Relaxed surfaces of ZnCrO4 (Cmcm)

Miller indices refer to the conventional cell with roughly a = 5.5 Å, b = 8.3 Å, c = 6.2 Å. A slab's termination, or an adsorbate's site, needn't be the most stable one. Unless it was free, the lattice is the bulk crystal's, which may come from another functional.

A (112) slab (10 Cr, 40 O and 10 Zn atoms), relaxed in r2SCAN+rVV10:
60
Lattice="4.944 0 0 -1.1774 11.0595 0 0 0 28.0402" pbc="T T F"
O -1.095 10.363 6.902
O 2.96 0.226 8.225
O 3.435 3.203 8.325
Cr 3.326 10.741 8.327
O -0.601 5.78 8.401
Zn 2.093 1.882 8.905
O 0.424 0.918 8.978
Zn 3.705 7.422 9.108
Cr 4.281 4.307 9.188
O 3.417 9.31 9.343
O 0.871 3.733 9.529
O 1.903 6.791 9.66
O 3.519 4.547 10.591
O 2.507 1.895 10.889
O -0.32 7.55 10.918
O 0.533 10.396 11.009
Cr 1.267 7.067 11.125
Zn 1.83 3.767 11.403
Zn 3.758 9.363 11.398
Cr 2.479 0.494 11.817
O 2.077 8.239 11.865
O 1.311 5.667 12.041
O 2.87 11.037 12.145
O 0.179 2.97 12.269
O 1.71 0.797 13.194
O 2.798 3.792 13.317
O -0.586 9.167 13.437
O 3.574 6.605 13.599
Cr 4.361 3.282 13.655
Zn 0 0 14.02
Zn 1.883 5.53 14.02
O 0.192 4.454 14.441
Cr -0.594 7.777 14.385
O 4.353 1.892 14.603
O 0.968 7.267 14.723
O 2.057 10.262 14.846
O 3.587 8.09 15.771
O 0.896 0.023 15.895
O 2.455 5.392 15.999
O 1.69 2.82 16.175
Cr 1.287 10.566 16.224
Zn 0.009 1.696 16.643
Zn 1.937 7.292 16.637
Cr 2.5 3.992 16.915
O 3.233 0.663 17.032
O 4.086 3.51 17.122
O 1.26 9.164 17.151
O 0.247 6.512 17.449
O 1.863 4.268 18.38
O 2.896 7.327 18.511
O 0.35 1.749 18.698
Zn 0.062 3.638 18.932
Cr -0.514 6.753 18.852
Zn 1.674 9.178 19.136
O 3.343 10.142 19.062
O 4.367 5.279 19.639
Cr 0.441 0.318 19.714
O 0.332 7.857 19.716
O 0.807 10.834 19.816
O 4.862 0.696 21.138

A (111) slab (12 Cr, 48 O and 12 Zn atoms), relaxed in r2SCAN+rVV10:
72
Lattice="7.9479 0 0 -2.343 9.6064 0 0 0 25.3323" pbc="T T F"
O 3.677 8.439 7.14
O 4.826 3.592 7.214
O 7.015 1.81 7.988
Zn 4.949 9.569 8.029
O 2.391 4.065 8.067
O 5.834 6.466 8.137
O 1.202 8.803 8.11
Cr 3.9 3.534 8.476
Cr 2.694 8.302 8.466
O -1.433 8.94 8.86
O -0.319 4.165 9.048
O 2.726 6.737 9.037
O 3.878 1.9 9.076
Zn 1.296 5.291 9.111
Zn 2.442 0.569 9.186
Cr -0.357 2.575 9.336
Cr -1.477 7.252 9.323
O 1.136 2.036 9.649
O 4.515 4.502 9.649
O 0.043 6.778 9.6
O 3.356 9.286 9.611
Zn 4.861 1.243 10.73
O 6.641 2.237 10.684
O 5.531 7.047 10.701
Zn 3.769 5.945 10.763
O 3.132 0.083 11.02
O 1.963 4.913 10.984
O 3.988 2.739 11.824
O 2.877 7.499 11.79
O 0.622 0.355 11.912
O -0.54 5.194 11.918
Cr 0.95 4.722 12.308
Cr -0.231 9.526 12.35
O 5.741 0.438 12.467
O 4.59 5.258 12.546
Zn 7.298 1.779 12.644
Zn 6.148 6.59 12.689
O 0.908 3.11 12.786
O -0.243 7.93 12.865
Cr 4.548 3.646 13.024
Cr 3.386 8.448 12.982
O 6.038 3.174 13.414
O 4.876 8.013 13.42
O 2.621 0.869 13.543
O 1.51 5.629 13.508
O 3.535 3.455 14.348
O 2.366 8.285 14.312
O -0.033 1.321 14.631
Zn 1.729 2.424 14.569
O -1.143 6.131 14.648
Zn 0.637 7.126 14.603
O 5.455 1.59 15.733
O 0.983 3.866 15.683
O 4.362 6.333 15.683
O -0.201 8.688 15.722
Cr 6.975 1.116 16.01
Cr 5.855 5.794 15.996
Zn 3.056 7.8 16.147
Zn 4.202 3.078 16.221
O 2.772 1.632 16.295
O 5.817 4.203 16.284
O 1.62 6.468 16.257
O 4.588 9.035 16.473
Cr 2.804 0.067 16.867
Cr 1.598 4.834 16.856
O -0.336 1.903 17.196
O 1.953 9.172 17.223
O 3.108 4.303 17.266
O -1.517 6.558 17.344
Zn -1.793 8.406 17.303
O 0.672 4.776 18.118
O -0.522 9.535 18.192

A (021) slab (12 Cr, 48 O and 12 Zn atoms), relaxed in r2SCAN+rVV10:
72
Lattice="7.9479 0 0 3.8078 10.3227 0 0 0 24.5654" pbc="T T F"
O 1.568 2.329 7.177
O 4.211 7.292 7.221
O 3.947 1.536 7.641
Zn 5.561 0.856 7.954
O 9.182 6.932 8.151
O 10.163 9.483 8.162
O 7.212 1.699 8.281
O 8.114 4.313 8.278
Cr 2.53 2.019 8.36
O 6.156 6.484 8.713
Cr 4.693 7.056 8.698
Cr 9.099 8.351 8.929
O 7.604 8.97 8.905
Cr 7.138 3.259 9.029
O 5.598 3.745 8.988
Zn 9.756 5.23 8.977
Zn 3.869 10.28 9.077
O 1.875 0.791 9.316
O 2.736 3.408 9.282
O 3.643 5.906 9.464
O 4.726 8.585 9.538
Zn 4.315 4.308 10.474
O 9.581 8.173 10.461
Zn 6.306 9.369 10.471
O 7.632 3.071 10.555
O 7.021 0.357 10.787
O 8.887 5.511 10.762
O 4.923 2.589 11.51
O 6.919 7.72 11.53
O 7.829 10.297 11.479
O 5.888 5.139 11.553
O 3.059 4.68 12.074
O 5.022 9.922 12.1
Cr 9.517 5.271 12.225
Cr 7.655 0.124 12.259
Cr 3.994 1.443 12.306
Zn 6.73 3.385 12.315
Cr 5.94 6.619 12.341
Zn 8.726 8.505 12.25
O 2.487 1.967 12.466
O 4.45 7.209 12.492
O 8.538 4.17 13.036
O 9.568 6.751 13.013
O 7.628 1.592 13.086
O 10.534 9.3 13.056
O 4.628 1.21 13.779
O 6.57 6.379 13.803
O 7.825 8.819 14.01
Zn 1.203 2.52 14.095
O 5.876 3.716 14.104
Zn 3.194 7.582 14.092
O 2.783 3.304 15.028
O 3.866 5.983 15.101
O 1.826 0.776 15.249
O 4.773 8.481 15.284
Zn 3.64 1.609 15.489
Cr 8.319 8.63 15.537
Cr 6.358 3.538 15.636
Zn 5.701 6.66 15.589
O 9.859 8.144 15.578
O 7.853 2.92 15.661
Cr 2.816 4.833 15.868
O 9.3 5.406 15.853
Cr 4.979 9.871 16.205
O 7.342 7.576 16.287
O 8.245 10.19 16.285
O 5.294 2.406 16.403
O 6.275 4.957 16.414
Zn 6.088 0.71 16.612
O 7.702 0.031 16.924
O 3.298 4.597 17.345
O 5.941 9.561 17.388
